Relaxed crystal structures

BiGeTe2 (P-3m1), relaxed in r2SCAN+rVV10:
{"group": "P-3m1", "cell": {"a": 4.348, "c": 16.188}, "sites": [["Ge", "2d", "1/3", "2/3", 0.0193], ["Te", "2d", "1/3", "2/3", 0.1797], ["Bi", "2c", 0, 0, 0.3017], ["Te", "2d", "1/3", "2/3", 0.5902]]}

Ge9Te2 (P-4m2), relaxed in r2SCAN+rVV10:
{"group": "P-4m2", "cell": {"a": 4.015, "c": 17.405}, "sites": [["Ge", "1a", 0, 0, 0], ["Ge", "2g", 0, 0.5, 0.0811], ["Ge", "2f", 0.5, 0.5, 0.1624], ["Ge", "2g", 0, 0.5, 0.7566], ["Ge", "2e", 0, 0, 0.324], ["Te", "2g", 0, 0.5, 0.4196]]}

BiGeTe3 (C2/m), relaxed in r2SCAN+rVV10:
{"group": "C2/m", "cell": {"a": 7.331, "b": 12.696, "c": 7.805, "beta": 107.99}, "sites": [["Bi", "4g", 0, 0.3328, 0], ["Ge", "4i", 0.0536, 0, 0.1623], ["Te", "4i", 0.7552, 0, 0.2727], ["Te", "8j", 0.2568, 0.1676, 0.2722]]}

Bi2GeTe5 (P-1), relaxed in r2SCAN+rVV10:
{"group": "P-1", "cell": {"a": 11.342, "b": 12.193, "c": 8.653, "alpha": 90.47, "beta": 100.66, "gamma": 105.17}, "sites": [["Bi", "2i", 0.292, 0.6994, 0.4483], ["Bi", "2i", 0.3343, 0.7129, 0.9601], ["Bi", "2i", 0.1127, 0.398, 0.645], ["Bi", "2i", 0.0889, 0.9006, 0.1521], ["Ge", "2i", 0.2945, 0.0596, 0.7091], ["Ge", "2i", 0.2873, 0.3301, 0.1819], ["Te", "2i", 0.0845, 0.1664, 0.1724], ["Te", "2i", 0.0967, 0.6492, 0.1469], ["Te", "2i", 0.3251, 0.4498, 0.9391], ["Te", "2i", 0.3198, 0.9639, 0.9754], ["Te", "2i", 0.0973, 0.1343, 0.6242], ["Te", "2i", 0.1015, 0.6492, 0.6599], ["Te", "2i", 0.3233, 0.4487, 0.4497], ["Te", "2i", 0.3157, 0.9595, 0.4514], ["Te", "2i", 0.4751, 0.2371, 0.2495], ["Te", "2i", 0.4763, 0.2487, 0.737]]}
